Relaxed structures from a DFT study of a vacancy on an inner site of N in free-standing monolayer MoSi2N4

They can include metastable forms and reference structures, such as a clean host or a free molecule. Learned potentials proposed many of the starting structures, and made any amorphous part.

A slab (Mo36N143Si72, net moment 1 μB), relaxed in r2SCAN+rVV10:
251
Lattice="17.3378 0 0 -8.6689 15.015 0 0 0 23" pbc="T T F"
N 1.443 0.839 8.035
N 4.339 0.834 8.016
N 7.228 0.833 8.022
N 10.117 0.834 8.025
N 13.007 0.836 8.031
N 15.899 0.839 8.039
N 0.002 3.335 8.033
N 2.893 3.34 8.017
N 5.783 3.337 8.02
N 8.671 3.337 8.024
N 11.56 3.337 8.026
N 14.45 3.339 8.027
N -1.444 5.839 8.026
N 1.446 5.844 8.015
N 4.337 5.843 8.02
N 7.226 5.841 8.023
N 10.115 5.84 8.025
N 13.004 5.84 8.026
N -2.89 8.342 8.026
N 0.001 8.343 8.026
N 2.891 8.346 8.022
N 5.781 8.345 8.024
N 8.67 8.343 8.026
N 11.558 8.343 8.026
N -4.335 10.846 8.027
N -1.445 10.845 8.026
N 1.447 10.847 8.026
N 4.337 10.848 8.027
N 7.225 10.847 8.028
N 10.113 10.846 8.028
N -2.889 13.347 8.026
N 0.002 13.347 8.025
N 2.893 13.349 8.029
N 8.67 13.35 8.029
N -5.781 13.35 8.03
N 5.784 13.351 8.034
Si 2.894 1.671 8.512
Si 5.783 1.668 8.515
Si 8.671 1.668 8.52
Si 11.56 1.669 8.523
Si 14.452 1.672 8.52
Si -1.441 4.171 8.526
Si 1.447 4.175 8.515
Si 4.337 4.173 8.515
Si 7.226 4.171 8.518
Si 10.115 4.171 8.521
Si 13.004 4.172 8.522
Si -2.888 6.673 8.521
Si 0.002 6.674 8.52
Si 2.891 6.676 8.515
Si 5.781 6.676 8.518
Si 8.67 6.674 8.52
Si 11.559 6.674 8.521
Si -4.334 9.177 8.522
Si -1.444 9.176 8.521
Si 1.446 9.177 8.52
Si 4.336 9.179 8.52
Si 7.225 9.178 8.522
Si 10.114 9.177 8.522
Si -5.78 11.681 8.523
Si -2.89 11.679 8.522
Si 0.001 11.679 8.521
Si 2.891 11.68 8.523
Si 5.781 11.681 8.525
Si 8.67 11.681 8.524
Si -7.224 14.187 8.527
Si -4.334 14.183 8.521
Si -1.443 14.181 8.52
Si 1.447 14.182 8.522
Si 4.337 14.183 8.527
Si 7.229 14.186 8.524
Si 0.004 1.673 8.554
N 2.906 1.662 10.242
N 5.787 1.666 10.249
N 1.444 4.186 10.244
N 4.34 4.174 10.248
N 2.891 6.679 10.249
N 0.005 1.674 10.292
N 8.671 1.667 10.254
N 11.557 1.666 10.257
N 14.452 1.675 10.257
N -1.442 4.163 10.258
N 7.227 4.171 10.253
N 10.114 4.17 10.255
N 13.003 4.169 10.256
N -2.89 6.672 10.255
N 0 6.67 10.255
N 5.781 6.676 10.253
N 8.67 6.675 10.255
N 11.559 6.674 10.256
N -4.335 9.177 10.256
N -1.445 9.175 10.256
N 1.445 9.177 10.255
N 4.335 9.179 10.255
N 7.224 9.178 10.256
N 10.113 9.178 10.256
N -5.782 11.681 10.258
N -2.891 11.679 10.256
N 0 11.678 10.256
N 2.891 11.68 10.257
N 5.78 11.681 10.259
N 8.668 11.682 10.259
N -7.238 14.191 10.261
N -4.337 14.182 10.256
N -1.444 14.18 10.255
N 1.446 14.18 10.257
N 4.338 14.183 10.261
N 7.24 14.188 10.262
Mo 2.884 0.005 11.499
Mo 5.78 0 11.498
Mo 8.669 -0.001 11.5
Mo 11.558 0 11.503
Mo 14.452 0.004 11.508
Mo 17.32 0.013 11.529
Mo 1.483 2.51 11.481
Mo 4.346 2.502 11.491
Mo 7.227 2.502 11.497
Mo 10.113 2.502 11.501
Mo 12.998 2.501 11.504
Mo 15.875 2.478 11.519
Mo 0.001 4.995 11.496
Mo 2.895 5.011 11.49
Mo 5.783 5.007 11.495
Mo 8.67 5.005 11.499
Mo 11.558 5.005 11.5
Mo 14.447 5.002 11.498
Mo -4.335 7.507 11.5
Mo -1.444 7.505 11.498
Mo 1.445 7.507 11.497
Mo 4.335 7.51 11.497
Mo 7.225 7.509 11.499
Mo 10.114 7.508 11.5
Mo -5.78 10.011 11.501
Mo -2.89 10.01 11.5
Mo 0 10.009 11.499
Mo 2.889 10.01 11.5
Mo 5.779 10.011 11.501
Mo 8.669 10.011 11.501
Mo -4.336 12.514 11.5
Mo -1.445 12.512 11.5
Mo 1.444 12.512 11.501
Mo 4.334 12.513 11.503
Mo 7.224 12.514 11.506
Mo 10.11 12.516 11.502
N 2.906 1.674 12.731
N 5.783 1.667 12.742
N 8.668 1.667 12.744
N 11.555 1.666 12.748
N -1.455 4.161 12.732
N 1.46 4.171 12.725
N 4.339 4.173 12.736
N 7.225 4.171 12.741
N 10.113 4.171 12.744
N 13.001 4.172 12.745
N -2.889 6.671 12.743
N 0 6.667 12.74
N 2.89 6.675 12.74
N 5.78 6.674 12.741
N 8.669 6.674 12.743
N 11.558 6.673 12.744
N -4.335 9.176 12.744
N -1.445 9.174 12.743
N 1.444 9.174 12.743
N 4.334 9.176 12.744
N 7.224 9.176 12.745
N 10.113 9.176 12.745
N -5.78 11.681 12.744
N -2.891 11.678 12.744
N -0.001 11.677 12.744
N 2.889 11.678 12.745
N 5.777 11.678 12.748
N 8.668 11.677 12.748
N -7.235 14.181 12.739
N -4.338 14.183 12.742
N -1.446 14.18 12.744
N 1.444 14.18 12.746
N 4.335 14.181 12.75
N 14.433 1.665 12.752
N 7.221 14.177 12.752
Si -0.016 1.659 14.249
Si 2.883 1.671 14.46
Si 5.774 1.667 14.477
Si 8.665 1.667 14.479
Si 11.556 1.666 14.483
Si 14.446 1.664 14.485
Si -1.451 4.162 14.463
Si 1.446 4.161 14.453
Si 4.334 4.169 14.47
Si 7.222 4.169 14.476
Si 10.111 4.169 14.479
Si 13 4.169 14.479
Si -2.89 6.668 14.477
Si -0.001 6.665 14.473
Si 2.886 6.668 14.475
Si 5.777 6.671 14.476
Si 8.667 6.672 14.478
Si 11.557 6.672 14.478
Si -4.336 9.174 14.479
Si -1.446 9.172 14.477
Si 1.442 9.171 14.477
Si 4.332 9.173 14.479
Si 7.222 9.174 14.479
Si 10.113 9.175 14.479
Si -5.783 11.68 14.479
Si -2.892 11.678 14.478
Si -0.003 11.676 14.478
Si 2.887 11.676 14.48
Si 5.777 11.677 14.483
Si 8.666 11.676 14.482
Si -7.232 14.181 14.471
Si -4.34 14.183 14.476
Si -1.449 14.18 14.478
Si 1.442 14.179 14.48
Si 4.332 14.179 14.484
Si 7.22 14.181 14.487
N 1.412 0.849 14.893
N 15.909 0.843 14.931
N -0.003 3.301 14.883
N 4.325 0.835 14.972
N 7.219 0.833 14.974
N 10.11 0.832 14.976
N 13.001 0.831 14.985
N 2.888 3.335 14.962
N 5.777 3.336 14.971
N 8.666 3.335 14.974
N 11.556 3.335 14.976
N 14.444 3.334 14.973
N -1.445 5.828 14.969
N 1.441 5.827 14.967
N 4.333 5.837 14.97
N 7.222 5.838 14.972
N 10.112 5.838 14.974
N 13.002 5.837 14.974
N -2.891 8.338 14.973
N -0.002 8.335 14.972
N 2.887 8.336 14.973
N 5.777 8.339 14.974
N 8.667 8.34 14.974
N 11.557 8.34 14.975
N -4.338 10.844 14.974
N -1.448 10.841 14.973
N 1.442 10.84 14.974
N 4.332 10.842 14.976
N 7.222 10.842 14.977
N 10.112 10.843 14.976
N -2.895 13.347 14.973
N -0.004 13.344 14.975
N 2.886 13.344 14.977
N 5.777 13.346 14.983
N 8.665 13.344 14.975
N -5.787 13.351 14.973

A slab (Mo36N143Si72, net moment 1 μB), relaxed in r2SCAN+rVV10:
251
Lattice="17.3378 0 0 -8.6689 15.015 0 0 0 23" pbc="T T F"
N 1.446 0.833 7.699
N 4.335 0.834 7.718
N 7.224 0.835 7.723
N 10.114 0.835 7.723
N 13.002 0.834 7.718
N 15.891 0.833 7.699
N 0 3.339 7.698
N 2.891 3.338 7.711
N 5.779 3.337 7.723
N 8.669 3.338 7.724
N 11.558 3.337 7.723
N 14.446 3.338 7.712
N -1.445 5.84 7.718
N 1.445 5.84 7.718
N 4.335 5.839 7.723
N 7.224 5.839 7.724
N 10.113 5.839 7.724
N 13.003 5.839 7.724
N -2.89 8.341 7.723
N 0 8.341 7.722
N 2.89 8.341 7.723
N 5.78 8.341 7.724
N 8.669 8.342 7.724
N 11.558 8.341 7.724
N -4.335 10.844 7.723
N -1.445 10.844 7.722
N 1.445 10.844 7.722
N 4.335 10.844 7.723
N 7.225 10.844 7.723
N 10.113 10.844 7.723
N -5.779 13.346 7.718
N -2.89 13.347 7.722
N 0 13.347 7.722
N 2.89 13.347 7.722
N 5.779 13.346 7.718
N 8.669 13.345 7.712
Si 0 1.669 8.193
Si 2.888 1.668 8.201
Si 5.779 1.669 8.218
Si 8.669 1.669 8.219
Si 11.559 1.669 8.218
Si 14.45 1.668 8.202
Si -1.444 4.17 8.202
Si 1.444 4.17 8.201
Si 4.334 4.171 8.218
Si 7.224 4.171 8.22
Si 10.114 4.171 8.22
Si 13.003 4.171 8.218
Si -2.89 6.673 8.219
Si 0 6.673 8.217
Si 2.89 6.673 8.218
Si 5.779 6.673 8.22
Si 8.669 6.673 8.22
Si 11.558 6.673 8.22
Si -4.335 9.176 8.219
Si -1.445 9.175 8.218
Si 1.445 9.175 8.218
Si 4.335 9.176 8.219
Si 7.224 9.176 8.22
Si 10.113 9.176 8.22
Si -5.78 11.678 8.218
Si -2.89 11.678 8.218
Si 0 11.678 8.218
Si 2.89 11.678 8.218
Si 5.78 11.678 8.218
Si 8.669 11.679 8.218
Si -7.225 14.183 8.201
Si -4.335 14.181 8.217
Si -1.445 14.181 8.218
Si 1.445 14.181 8.218
Si 4.335 14.181 8.217
Si 7.225 14.183 8.202
N 0 1.669 9.923
N 2.877 1.677 9.937
N 14.46 1.677 9.938
N -1.446 4.156 9.938
N 1.446 4.156 9.937
N -7.238 14.187 9.937
N 7.238 14.187 9.937
N 5.774 1.67 9.952
N 8.669 1.669 9.953
N 11.563 1.67 9.953
N 4.331 4.169 9.953
N 7.222 4.171 9.954
N 10.115 4.171 9.954
N 13.007 4.169 9.954
N -2.888 6.669 9.953
N 0 6.665 9.951
N 2.888 6.669 9.952
N 5.778 6.672 9.954
N 8.669 6.673 9.955
N 11.559 6.672 9.955
N -4.335 9.176 9.953
N -1.445 9.174 9.952
N 1.445 9.174 9.952
N 4.335 9.176 9.953
N 7.225 9.177 9.954
N 10.113 9.177 9.954
N -5.783 11.682 9.952
N -2.891 11.679 9.952
N 0 11.678 9.952
N 2.891 11.679 9.952
N 5.783 11.682 9.952
N 8.669 11.683 9.954
N -4.341 14.185 9.951
N -1.446 14.182 9.952
N 1.446 14.182 9.952
N 4.341 14.185 9.951
Mo 0 0.021 11.166
Mo 2.873 0.01 11.192
Mo 5.775 0.002 11.194
Mo 8.669 0.001 11.196
Mo 11.563 0.002 11.194
Mo 14.464 0.01 11.192
Mo -1.426 2.492 11.166
Mo 1.426 2.492 11.165
Mo 4.325 2.503 11.198
Mo 7.221 2.502 11.197
Mo 10.116 2.502 11.197
Mo 13.013 2.503 11.198
Mo -2.885 4.997 11.198
Mo 0 4.986 11.192
Mo 2.885 4.997 11.197
Mo 5.776 5.003 11.199
Mo 8.669 5.005 11.199
Mo 11.562 5.003 11.199
Mo -4.333 7.506 11.197
Mo -1.444 7.503 11.194
Mo 1.444 7.503 11.194
Mo 4.333 7.506 11.197
Mo 7.224 7.508 11.199
Mo 10.114 7.508 11.199
Mo -5.78 10.013 11.197
Mo -2.89 10.01 11.196
Mo 0 10.009 11.195
Mo 2.89 10.01 11.196
Mo 5.78 10.013 11.197
Mo 8.669 10.014 11.199
Mo -7.229 12.521 11.198
Mo -4.339 12.516 11.194
Mo -1.446 12.513 11.195
Mo 1.446 12.513 11.195
Mo 4.338 12.516 11.194
Mo 7.229 12.521 11.198
N 2.84 1.665 12.437
N 5.774 1.668 12.438
N 8.669 1.668 12.44
N 11.563 1.668 12.438
N 14.497 1.665 12.437
N -1.417 4.13 12.437
N 1.417 4.13 12.437
N 4.328 4.167 12.443
N 7.222 4.17 12.442
N 10.115 4.17 12.442
N 13.01 4.167 12.444
N -2.887 6.669 12.438
N 0 6.663 12.433
N 2.887 6.669 12.438
N 5.777 6.673 12.442
N 8.669 6.673 12.443
N 11.56 6.673 12.442
N -4.334 9.176 12.44
N -1.445 9.173 12.438
N 1.444 9.173 12.438
N 4.334 9.176 12.44
N 7.224 9.178 12.442
N 10.114 9.178 12.442
N -5.782 11.683 12.438
N -2.892 11.68 12.438
N 0 11.678 12.438
N 2.892 11.68 12.438
N 5.781 11.683 12.438
N 8.669 11.686 12.443
N -7.245 14.226 12.437
N -4.344 14.186 12.433
N -1.448 14.182 12.438
N 1.447 14.182 12.438
N 4.343 14.186 12.433
N 7.245 14.226 12.437
Si 2.859 1.669 14.172
Si 5.771 1.669 14.172
Si 8.669 1.668 14.175
Si 11.566 1.668 14.173
Si 14.478 1.669 14.172
Si -1.431 4.144 14.172
Si 1.43 4.145 14.172
Si 4.329 4.168 14.178
Si 7.222 4.17 14.177
Si 10.115 4.17 14.177
Si 13.009 4.167 14.179
Si -2.886 6.667 14.173
Si 0 6.663 14.168
Si 2.886 6.667 14.172
Si 5.777 6.672 14.177
Si 8.669 6.673 14.178
Si 11.56 6.672 14.177
Si -4.334 9.176 14.175
Si -1.445 9.173 14.173
Si 1.444 9.173 14.173
Si 4.334 9.176 14.175
Si 7.224 9.178 14.177
Si 10.114 9.178 14.177
Si -5.783 11.685 14.172
Si -2.892 11.68 14.173
Si 0 11.678 14.173
Si 2.892 11.68 14.173
Si 5.783 11.685 14.173
Si 8.669 11.685 14.178
Si -7.24 14.207 14.172
Si -4.344 14.186 14.168
Si -1.448 14.182 14.173
Si 1.448 14.182 14.173
Si 4.343 14.186 14.169
Si 7.239 14.207 14.172
N 1.443 0.835 14.732
N 4.321 0.841 14.655
N 7.22 0.836 14.668
N 10.117 0.836 14.668
N 13.015 0.84 14.656
N 15.893 0.835 14.733
N 0 3.336 14.732
N 2.882 3.333 14.672
N 5.776 3.336 14.671
N 8.669 3.337 14.671
N 11.561 3.336 14.671
N 14.455 3.332 14.673
N -1.444 5.825 14.655
N 1.444 5.825 14.655
N 4.332 5.837 14.671
N 7.223 5.839 14.672
N 10.114 5.839 14.672
N 13.005 5.837 14.671
N -2.889 8.338 14.668
N 0 8.334 14.665
N 2.889 8.338 14.668
N 5.779 8.342 14.671
N 8.669 8.343 14.672
N 11.558 8.342 14.671
N -4.338 10.847 14.668
N -1.446 10.844 14.667
N 1.446 10.844 14.667
N 4.337 10.847 14.668
N 7.225 10.848 14.671
N 10.112 10.848 14.671
N 0 13.348 14.667
N -5.791 13.355 14.655
N -2.896 13.351 14.665
N 2.896 13.35 14.665
N 5.79 13.355 14.656
N 8.669 13.356 14.672
Si -0.001 1.669 15.302

A slab (Mo36N143Si72, net moment 1 μB), relaxed in HSE06:
251
Lattice="17.2989 0 0 -8.6494 14.9813 0 0 0 23" pbc="T T F"
N 1.441 0.836 8.047
N 4.331 0.831 8.026
N 7.214 0.832 8.034
N 10.096 0.833 8.04
N 12.981 0.835 8.048
N 0.003 3.327 8.047
N 2.888 3.332 8.028
N 5.771 3.33 8.032
N 8.653 3.329 8.037
N 11.536 3.329 8.041
N 14.419 3.331 8.043
N -1.44 5.824 8.042
N 1.444 5.833 8.025
N 4.328 5.83 8.032
N 7.21 5.828 8.037
N 10.093 5.827 8.039
N 12.976 5.826 8.041
N -2.882 8.323 8.04
N 0.001 8.325 8.039
N 2.886 8.329 8.034
N 5.768 8.326 8.037
N 8.651 8.325 8.039
N 11.533 8.324 8.04
N -4.325 10.821 8.04
N -1.44 10.821 8.04
N 1.444 10.823 8.039
N 4.328 10.824 8.04
N 7.21 10.823 8.041
N 10.091 10.821 8.041
N -5.767 13.32 8.042
N -2.881 13.317 8.039
N 0.004 13.318 8.039
N 2.888 13.32 8.043
N 5.772 13.321 8.048
N 8.652 13.319 8.043
N 15.865 0.837 8.054
Si 2.89 1.666 8.525
Si 5.771 1.664 8.528
Si 8.653 1.665 8.534
Si 11.536 1.666 8.539
Si 14.423 1.668 8.539
Si -1.436 4.16 8.542
Si 1.446 4.167 8.525
Si 4.329 4.164 8.527
Si 7.211 4.162 8.533
Si 10.093 4.162 8.536
Si 12.977 4.162 8.539
Si -2.881 6.658 8.537
Si 0.003 6.659 8.534
Si 2.885 6.663 8.528
Si 5.768 6.661 8.533
Si 8.651 6.659 8.535
Si 11.534 6.659 8.537
Si -4.324 9.156 8.537
Si -1.44 9.156 8.536
Si 1.443 9.158 8.534
Si 4.327 9.159 8.534
Si 7.209 9.157 8.536
Si 10.092 9.156 8.537
Si -5.766 11.654 8.537
Si -2.882 11.653 8.536
Si 0.002 11.653 8.536
Si 2.886 11.655 8.537
Si 5.769 11.655 8.54
Si 8.651 11.654 8.538
Si -1.439 14.15 8.534
Si -7.207 14.154 8.542
Si -4.323 14.152 8.534
Si 1.445 14.15 8.537
Si 4.329 14.152 8.543
Si 7.214 14.154 8.539
Si 0.006 1.668 8.569
N 0.009 1.67 10.306
N 2.904 1.653 10.253
N 5.775 1.662 10.262
N 8.653 1.664 10.269
N 11.534 1.663 10.274
N 14.428 1.675 10.277
N -1.439 4.149 10.276
N 1.442 4.186 10.253
N 4.332 4.166 10.261
N 7.212 4.162 10.267
N 10.093 4.161 10.271
N 12.976 4.159 10.273
N -2.882 6.656 10.271
N -0.001 6.657 10.269
N 2.885 6.667 10.262
N 5.769 6.662 10.267
N 8.651 6.66 10.27
N 11.534 6.658 10.271
N -4.325 9.155 10.271
N -1.442 9.155 10.27
N 1.442 9.157 10.269
N 4.326 9.159 10.269
N 7.208 9.158 10.271
N 10.091 9.156 10.271
N -5.768 11.654 10.272
N -2.884 11.652 10.271
N 0 11.653 10.271
N 2.884 11.654 10.272
N 5.766 11.654 10.274
N 8.648 11.655 10.273
N -4.327 14.15 10.269
N -1.44 14.148 10.269
N 1.444 14.149 10.272
N -7.219 14.158 10.275
N 4.329 14.152 10.277
N 7.223 14.154 10.277
Mo 2.877 0.003 11.498
Mo 5.767 0 11.498
Mo 8.65 -0.001 11.501
Mo 11.533 0 11.505
Mo 14.421 0.003 11.511
Mo 17.277 0.005 11.529
Mo 1.482 2.519 11.469
Mo 4.337 2.497 11.489
Mo 7.212 2.496 11.498
Mo 10.092 2.496 11.503
Mo 12.973 2.495 11.508
Mo 15.851 2.475 11.529
Mo -0.001 4.988 11.498
Mo 2.889 5.004 11.489
Mo 5.77 4.996 11.495
Mo 8.651 4.994 11.5
Mo 11.533 4.993 11.503
Mo 14.416 4.99 11.502
Mo -4.324 7.49 11.502
Mo -1.441 7.489 11.5
Mo 1.442 7.492 11.498
Mo 4.326 7.494 11.498
Mo 7.209 7.492 11.5
Mo 10.092 7.491 11.502
Mo -5.767 9.988 11.502
Mo -2.884 9.987 11.501
Mo 0 9.987 11.501
Mo 2.883 9.989 11.501
Mo 5.766 9.989 11.503
Mo 8.649 9.988 11.503
Mo -4.326 12.486 11.5
Mo -1.442 12.484 11.501
Mo 1.442 12.485 11.502
Mo 4.325 12.485 11.505
Mo 7.206 12.484 11.508
Mo 10.087 12.486 11.502
N 2.895 1.675 12.712
N 5.769 1.664 12.728
N 8.649 1.664 12.732
N 11.53 1.663 12.736
N 14.406 1.662 12.743
N -1.449 4.154 12.724
N 1.457 4.166 12.712
N 4.329 4.164 12.722
N 7.209 4.162 12.729
N 10.091 4.161 12.733
N 12.973 4.162 12.735
N -2.882 6.657 12.732
N -0.001 6.654 12.729
N 2.884 6.661 12.728
N 5.767 6.659 12.729
N 8.65 6.659 12.731
N 11.533 6.658 12.733
N -4.325 9.155 12.733
N -1.442 9.154 12.731
N 1.441 9.155 12.731
N 4.324 9.156 12.732
N 7.208 9.155 12.733
N 10.091 9.156 12.733
N -5.767 11.654 12.732
N -2.884 11.653 12.731
N -0.001 11.652 12.732
N 2.882 11.652 12.734
N 5.764 11.651 12.736
N 8.649 11.65 12.735
N -7.218 14.146 12.724
N -1.443 14.149 12.731
N 1.441 14.148 12.734
N 4.325 14.149 12.739
N 7.201 14.142 12.743
N -4.329 14.151 12.728
Si -0.027 1.65 14.238
Si 2.873 1.669 14.44
Si 1.441 4.151 14.44
Si 5.759 1.664 14.462
Si 8.644 1.663 14.466
Si 11.529 1.663 14.472
Si 14.411 1.66 14.478
Si -1.447 4.153 14.455
Si 4.323 4.16 14.456
Si 7.205 4.16 14.463
Si 10.088 4.16 14.467
Si 12.97 4.16 14.47
Si -2.884 6.654 14.467
Si -0.001 6.651 14.462
Si 2.879 6.652 14.462
Si 5.764 6.656 14.463
Si 8.647 6.657 14.466
Si 11.531 6.658 14.467
Si -4.326 9.155 14.467
Si -1.443 9.152 14.466
Si 1.438 9.151 14.465
Si 4.321 9.152 14.466
Si 7.205 9.153 14.467
Si 10.09 9.154 14.467
Si 2.879 11.649 14.468
Si 5.763 11.65 14.472
Si 8.646 11.649 14.47
Si -5.771 11.654 14.466
Si -2.887 11.652 14.466
Si -0.004 11.65 14.466
Si -7.219 14.149 14.455
Si -1.447 14.149 14.465
Si 1.437 14.147 14.468
Si 4.32 14.147 14.473
Si 7.202 14.147 14.478
Si -4.332 14.152 14.462
N 1.404 0.849 14.869
N 15.868 0.839 14.928
N -0.004 3.289 14.87
N 2.88 3.327 14.949
N 4.311 0.835 14.957
N 7.201 0.832 14.962
N 10.086 0.831 14.965
N 12.969 0.829 14.975
N 5.763 3.328 14.958
N 8.646 3.328 14.963
N 11.529 3.328 14.966
N 14.411 3.326 14.965
N -1.442 5.815 14.96
N 1.437 5.813 14.956
N 4.322 5.823 14.958
N 7.206 5.825 14.961
N 10.089 5.825 14.964
N 12.972 5.825 14.965
N -2.884 8.319 14.963
N -0.003 8.317 14.961
N 2.879 8.318 14.962
N 5.764 8.321 14.963
N 8.648 8.322 14.964
N 11.531 8.322 14.964
N -4.329 10.821 14.963
N -1.445 10.818 14.963
N 1.438 10.816 14.963
N 4.321 10.817 14.965
N 7.205 10.817 14.966
N 10.089 10.819 14.965
N -5.776 13.322 14.96
N -2.89 13.318 14.961
N -0.005 13.315 14.963
N 2.878 13.314 14.966
N 5.761 13.314 14.975
N 8.645 13.314 14.965
